Relaxed crystal structures

MgNb2O6 (C2/m), relaxed in r2SCAN:
{"group": "C2/m", "cell": {"a": 9.84, "b": 3.745, "c": 6.686, "beta": 115.1}, "sites": [["Mg", "2a", 0, 0, 0], ["Nb", "4i", 0.1821, 0, 0.6464], ["O", "4i", 0.0164, 0, 0.7088], ["O", "4i", 0.3037, 0, 0.4318], ["O", "4i", 0.348, 0, 0.9039]]}
